Relaxed point defects in TaCu3S4 (P-43m)

Each is one defect in a periodic cell, named by the atoms that it adds and removes. Nearby atoms may have rearranged, and its site needn't be the most stable one. Unless it was free, the lattice is the bulk crystal's, which may come from another functional.

Ta in place of one S atom (Cu18S23Ta7, charge +4, atomic moments summing to 0.7 μB), loosely relaxed in r2SCAN:
48
Lattice="-5.4935 -5.4935 5.4935 -5.4935 5.4935 5.4935 -5.4935 0 -10.9871" pbc="T T T"
Cu -5.908 -0.143 -8.051
S -9.629 -1.34 -6.784
S -7 1.352 -6.709
Cu -2.958 0.032 -5.593
Cu -8.39 0.018 -5.419
Ta -5.685 -0.002 -5.383
Cu -10.109 -2.926 -4.989
S -9.802 1.247 -4.086
S -4.293 1.319 -4.127
S -11.949 -1.794 -4.044
S -6.985 -1.479 -4.004
Cu -10.539 -0.519 -2.838
Cu -5.502 -0.061 -2.678
S -7.142 -4.128 -1.655
S -4.102 -1.264 -1.287
S -6.875 1.304 -1.333
S -9.889 4.171 -1.286
S -9.587 -1.461 -1.105
S -12.515 1.567 -1.113
Cu -13.64 -0.411 -0.768
Cu -5.607 2.838 -0.054
Cu -11.051 -2.782 0.006
Ta -10.964 0.068 -0.049
Ta -5.475 0.076 0.037
Cu -2.711 0.166 -0.026
Cu -8.199 -0.054 0.085
Cu -5.258 -2.581 0.18
Cu -10.936 2.762 0.193
S -1.291 -1.18 1.226
S -7.013 4.236 1.188
S -12.643 -1.017 1.26
S -9.59 1.295 1.337
Ta -13.235 1.516 1.264
S -4.183 1.474 1.321
S -6.745 -1.306 1.403
Cu -11.081 0.085 2.634
Cu -5.43 0.065 2.787
S -9.865 -1.24 4.042
S -4.423 4.048 3.971
S -6.787 -4.149 4.112
S -6.832 1.28 4.183
Cu -8.526 0.251 5.131
Ta -5.409 -5.372 5.391
Ta -11.218 0.105 5.355
Ta -5.596 -0.157 5.544
Cu -5.59 2.73 5.506
S -9.77 1.252 6.753
Cu -11.203 -0.048 8.143

Ta in place of one S atom (Cu18S23Ta7, charge -2, atomic moments summing to 2 μB), loosely relaxed in r2SCAN:
48
Lattice="-5.4935 -5.4935 5.4935 -5.4935 5.4935 5.4935 -5.4935 0 -10.9871" pbc="T T T"
S -6.761 -1.235 -9.602
Cu -5.331 0.124 -8.159
S -6.849 1.264 -6.757
Ta -5.571 -0.133 -5.459
Cu -10.908 -2.616 -5.402
Cu -8.293 0.007 -5.424
Ta -10.763 -5.221 -5.274
S -9.665 1.416 -4.172
S -6.938 -1.499 -4.122
S -4.205 1.204 -4.138
Ta -9.204 -3.609 -3.701
Cu -10.924 0.018 -2.788
Cu -5.542 -0.124 -2.731
S -9.623 -1.492 -1.447
S -4.12 -1.339 -1.318
S -15.098 -1.216 -1.291
S -12.253 1.265 -1.327
S -6.811 1.295 -1.343
S -9.684 4.083 -1.3
Ta -10.944 -0.134 -0.065
Cu -8.2 -0.108 -0.082
Cu -10.982 -2.859 0.016
Cu -5.513 -2.744 -0.046
Ta -5.442 0.004 0.002
Cu -2.641 0.012 -0.002
Cu -10.961 2.631 0.025
Cu -5.489 2.751 0.022
Cu -8.289 5.4 0.016
Cu -13.656 0.138 0.168
S -12.29 -1.397 1.314
S -6.795 -1.323 1.33
S -9.613 1.197 1.292
S -4.136 1.361 1.317
S -6.821 4.157 1.374
Cu -11.002 -0.058 2.723
Cu -5.514 0.097 2.736
S -4.207 -1.214 4.143
S -12.4 1.291 4.118
S -6.87 1.455 4.122
S -6.791 -4.087 4.212
S -9.669 -1.303 4.193
Ta -11.04 0.014 5.506
Cu -8.287 0.114 5.475
Ta -5.536 0.132 5.465
Cu -5.515 2.925 5.45
S -6.861 -1.205 6.793
S -9.727 1.369 6.816
Cu -11.025 0.015 8.329

Ta in place of one Cu atom (Cu17S24Ta7, charge +2), loosely relaxed in r2SCAN:
48
Lattice="-5.4935 -5.4935 5.4935 -5.4935 5.4935 5.4935 -5.4935 0 -10.9871" pbc="T T T"
Cu -5.507 -0.082 -8.233
S -6.824 1.314 -6.843
Cu -8.238 -0.038 -5.498
Ta -5.497 -0.005 -5.484
Cu -2.751 0.003 -5.492
Cu -11.004 2.745 -5.409
S -4.168 1.35 -4.18
S -9.645 -4.131 -4.133
S -6.828 -1.33 -4.134
S -9.65 1.31 -4.145
Cu -10.953 -0.09 -2.762
Cu -5.489 0.023 -2.744
S -12.321 1.355 -1.375
S -9.597 -1.341 -1.346
S -4.156 -1.312 -1.348
S -6.821 1.352 -1.333
S -9.667 4.13 -1.314
Cu -10.963 -2.755 -0.073
Cu -5.474 -2.736 -0.014
Ta -13.74 -0.009 -0.012
Ta -10.89 -0.01 -0.006
Cu -8.19 -0.003 -0.006
Ta -5.491 0.012 -0.001
Cu -2.79 0.016 0
Ta -0.095 0 -0.004
Cu -5.483 2.762 -0.003
Cu -10.993 2.738 0.069
S -6.816 -1.334 1.335
S -1.383 -1.334 1.342
S -9.612 1.329 1.33
S -4.168 1.351 1.339
S -6.821 4.181 1.346
S -12.32 -1.376 1.366
Cu -5.516 0.02 2.744
Cu -10.976 0.071 2.748
S -6.867 -4.155 4.148
S -9.661 -1.307 4.138
S -4.162 -1.32 4.124
S -4.17 4.119 4.111
S -12.326 1.347 4.16
S -6.818 1.36 4.184
Cu -5.485 -2.75 5.404
Ta -10.989 0.01 5.491
Cu -8.238 -0.002 5.483
Ta -5.489 0 5.48
S -6.809 -1.369 6.798
S -9.645 1.343 6.821
Cu -11.001 0.068 8.233

Ta in place of one Cu atom (Cu17S24Ta7, charge +1, atomic moments summing to 0.7 μB), loosely relaxed in r2SCAN:
48
Lattice="-5.4935 -5.4935 5.4935 -5.4935 5.4935 5.4935 -5.4935 0 -10.9871" pbc="T T T"
Cu -5.532 -0.058 -8.225
S -6.832 1.33 -6.835
Cu -8.24 -0.026 -5.499
Ta -5.497 -0.001 -5.492
Cu -11.029 2.741 -5.432
S -9.657 1.316 -4.152
S -4.16 1.344 -4.181
S -9.661 -4.136 -4.135
S -6.825 -1.33 -4.146
Cu -10.948 -0.083 -2.762
Cu -5.484 0.01 -2.751
S -9.588 -1.345 -1.354
S -12.303 1.354 -1.365
S -4.156 -1.319 -1.346
S -6.812 1.347 -1.343
S -9.665 4.143 -1.329
Cu -10.951 -2.751 -0.063
Cu -8.242 -5.491 -0.01
Cu -5.476 -2.741 -0.013
Ta -13.739 -0.013 -0.012
Ta -10.884 -0.005 -0.001
Cu -8.18 0 -0.011
Ta -5.491 0.008 -0.002
Cu -2.798 0.02 0
Ta -0.096 0.001 -0.004
Cu -5.483 2.756 -0.004
Cu -10.961 2.743 0.063
S -6.818 -1.338 1.334
S -1.391 -1.335 1.35
S -9.59 1.337 1.343
S -4.174 1.347 1.344
S -6.83 4.174 1.333
S -12.295 -1.362 1.372
Cu -5.517 0.006 2.748
Cu -10.941 0.061 2.763
S -6.877 -4.146 4.14
S -4.164 -1.323 4.133
S -4.192 4.124 4.111
S -9.646 -1.32 4.154
S -12.319 1.344 4.157
S -6.831 1.345 4.175
Cu -5.507 -2.746 5.42
Ta -10.986 0.006 5.491
Cu -8.241 -0.002 5.494
Ta -5.494 -0.002 5.485
S -6.818 -1.361 6.809
S -9.649 1.343 6.822
Cu -11.023 0.06 8.225
